Relaxed structures: Fm-3m BaSe(100) on C2/c Y2GeO5(10-1)

4 cells of BaSe(100) on 1 of Y2GeO5(10-1), with [001] along [010]; the film is strained by +2.9% and −2.6% in the plane and +0.2% along its normal. The learned potential PET-MAD placed the film on the substrate, for up to three pairs of terminations. DFT then relaxed up to 6 Å on each side of the interface, with the rest of the substrate held and the rest of the film rigid, and the same atoms of each slab alone.

The interface (24 Ba, 16 Ge, 80 O, 24 Se and 32 Y atoms), relaxed in r2SCAN+rVV10:
176
Lattice="6.8037 0 0 0 12.8791 0 0 0 51.84" pbc="T T F"
O 2.932 2.846 6.735
O 0.496 9.282 6.708
O 1.792 0.033 6.88
O 1.625 6.472 6.884
Y 1.597 4.401 7.475
Y 1.815 10.84 7.471
Ge 2.561 1.393 7.616
Ge 0.846 7.834 7.604
O 6.31 4.007 7.767
O 3.904 10.444 7.768
O 3.957 0.903 8.593
Y 5.953 1.99 8.574
O 6.247 7.343 8.572
Y 4.247 8.424 8.577
O 1.402 2.131 8.79
O 1.993 8.574 8.789
O 3.882 6.21 9.174
O 6.325 12.652 9.172
Y 5.905 5.278 9.538
Y 4.305 11.715 9.542
O 1.364 4.984 9.667
O 2.041 11.423 9.665
O 6.061 3.072 10.409
Ge 2.774 5.736 10.436
O 4.143 9.51 10.41
Ge 0.631 12.177 10.433
Y 1.656 2.794 10.943
Y 1.745 9.236 10.943
O 3.406 4.281 11.163
O 6.797 10.722 11.157
O 1.04 0.608 11.475
O 2.367 7.05 11.475
O 5.775 5.589 11.832
O 4.434 12.028 11.834
O 3.413 1.901 12.179
O 6.792 8.34 12.179
Y 5.154 3.386 12.388
Y 5.051 9.826 12.388
Ge 4.049 0.446 12.921
O 0.671 3.065 12.873
Ge 6.157 6.886 12.921
O 2.731 9.505 12.873
Y 0.891 0.911 13.692
Y 2.511 7.351 13.692
O 5.436 1.171 13.752
O 4.769 7.611 13.752
O 0.49 6.391 14.154
O 2.912 12.831 14.154
O 2.912 5.19 14.262
O 0.49 11.629 14.262
O 5.436 3.97 14.663
Y 0.891 4.23 14.724
O 4.769 10.41 14.663
Y 2.511 10.67 14.724
O 0.671 2.077 15.543
Ge 4.049 4.696 15.495
O 2.731 8.516 15.543
Ge 6.157 11.135 15.495
Y 5.154 1.756 16.028
Y 5.051 8.195 16.028
O 3.413 3.241 16.236
O 6.792 9.681 16.236
O 4.457 6.013 16.546
O 5.749 12.452 16.546
O 1.055 4.54 16.972
O 2.347 10.98 16.972
O 3.39 0.872 17.281
O 0.011 7.312 17.281
Y 1.649 2.358 17.49
Y 1.752 8.797 17.49
O 6.133 2.037 17.974
Ge 0.647 5.857 18.023
O 4.072 8.476 17.974
Ge 2.755 12.297 18.023
Y 4.293 6.323 18.794
Y 5.913 12.762 18.794
O 1.368 0.143 18.854
O 2.034 6.583 18.854
O 6.314 5.363 19.256
O 3.892 11.803 19.256
O 3.892 4.162 19.364
O 6.314 10.601 19.364
O 1.368 2.942 19.765
Y 5.913 3.202 19.826
O 2.034 9.382 19.765
Y 4.293 9.641 19.826
O 6.133 1.048 20.645
Ge 2.755 3.667 20.597
O 4.072 7.488 20.645
Ge 0.647 10.107 20.597
Y 1.649 0.727 21.13
Y 1.752 7.167 21.13
O 3.418 2.196 21.29
O 6.788 8.636 21.29
O 2.354 4.982 21.65
O 1.048 11.422 21.65
O 5.808 3.487 22.069
O 4.399 9.927 22.069
O 0.055 6.263 22.46
O 3.347 12.702 22.46
Y 5.169 1.295 22.56
Y 5.036 7.735 22.561
O 0.745 1.067 23.124
Ge 6.14 4.806 23.127
O 2.657 7.506 23.125
Ge 4.066 11.245 23.127
O 4.682 5.572 23.776
O 5.524 12.012 23.777
Y 2.39 5.369 23.915
Y 1.012 11.807 23.914
O 2.839 3.187 24.368
O 0.564 9.626 24.366
O 0.372 4.378 24.48
O 3.029 10.817 24.48
O 5.45 1.874 24.753
O 4.756 8.314 24.754
Y 0.912 2.159 25.044
Y 2.489 8.598 25.046
Ge 4.041 2.642 25.506
Ge 6.166 9.082 25.505
O 0.525 0.069 25.799
O 2.879 6.507 25.8
Y 5.017 6.133 25.996
Y 5.191 12.573 25.997
O 3.352 1.173 26.203
O 0.053 7.612 26.2
O 4.666 3.976 26.418
O 5.543 10.416 26.418
Se 1.358 3.183 28.237
Ba 1.627 6.428 28.227
Se 2.049 9.622 28.229
Ba 1.778 12.868 28.226
Ba 4.932 3.159 28.824
Se 4.996 6.386 28.819
Ba 5.275 9.598 28.823
Se 5.213 12.825 28.82
Se 1.676 6.413 31.845
Se 1.73 12.852 31.845
Ba 1.63 3.191 31.852
Ba 1.777 9.63 31.853
Se 5.042 3.192 32.023
Ba 5.085 6.405 32.003
Se 5.168 9.631 32.022
Ba 5.125 12.845 32.003
Se 1.703 3.189 35.239
Ba 5.105 3.189 35.239
Ba 1.703 6.409 35.239
Se 5.105 6.409 35.239
Se 1.703 9.629 35.239
Ba 5.105 9.629 35.239
Ba 1.703 12.849 35.239
Se 5.105 12.849 35.239
Ba 1.703 3.189 38.552
Se 5.105 3.189 38.552
Se 1.703 6.409 38.552
Ba 5.105 6.409 38.552
Ba 1.703 9.629 38.552
Se 5.105 9.629 38.552
Se 1.703 12.849 38.552
Ba 5.105 12.849 38.552
Se 1.702 3.193 41.864
Ba 5.112 3.192 41.87
Ba 1.71 6.412 41.87
Se 5.104 6.413 41.864
Se 1.702 9.633 41.864
Ba 5.112 9.631 41.87
Ba 1.71 12.851 41.87
Se 5.104 12.852 41.864
Ba 1.706 3.192 45.099
Se 5.108 3.192 45.122
Se 1.706 6.412 45.122
Ba 5.108 6.411 45.099
Ba 1.706 9.631 45.099
Se 5.108 9.632 45.122
Se 1.706 12.852 45.122
Ba 5.108 12.851 45.099

The strained slab of Fm-3m BaSe(100) alone (24 Ba and 24 Se atoms), relaxed in r2SCAN+rVV10:
48
Lattice="6.8037 0 0 0 12.8791 0 0 0 30.24" pbc="T T F"
Se 1.709 3.183 6.893
Ba 5.108 3.183 6.917
Ba 1.707 6.402 6.915
Se 5.11 6.402 6.89
Se 1.709 9.622 6.892
Ba 5.106 9.623 6.914
Ba 1.704 12.842 6.914
Se 5.113 12.842 6.891
Ba 1.706 3.181 10.147
Ba 5.108 6.401 10.143
Ba 1.706 9.621 10.145
Ba 5.108 12.842 10.146
Se 5.106 3.183 10.154
Se 1.705 6.401 10.152
Se 5.106 9.622 10.153
Se 1.704 12.842 10.152
Se 1.704 3.18 13.468
Ba 5.106 3.18 13.468
Ba 1.704 6.399 13.468
Se 5.106 6.399 13.468
Se 1.704 9.619 13.468
Ba 5.106 9.619 13.468
Ba 1.704 12.839 13.468
Se 5.106 12.839 13.468
Ba 1.704 3.18 16.78
Se 5.106 3.18 16.78
Se 1.704 6.399 16.78
Ba 5.106 6.399 16.78
Ba 1.704 9.619 16.78
Se 5.106 9.619 16.78
Se 1.704 12.839 16.78
Ba 5.106 12.839 16.78
Se 1.702 3.183 20.092
Ba 5.112 3.182 20.098
Ba 1.711 6.402 20.098
Se 5.104 6.403 20.092
Se 1.702 9.623 20.092
Ba 5.112 9.622 20.098
Ba 1.711 12.842 20.098
Se 5.104 12.843 20.092
Ba 1.706 3.182 23.327
Se 5.108 3.183 23.35
Se 1.706 6.403 23.35
Ba 5.108 6.402 23.327
Ba 1.706 9.622 23.327
Se 5.108 9.622 23.35
Se 1.706 12.842 23.35
Ba 5.108 12.841 23.327
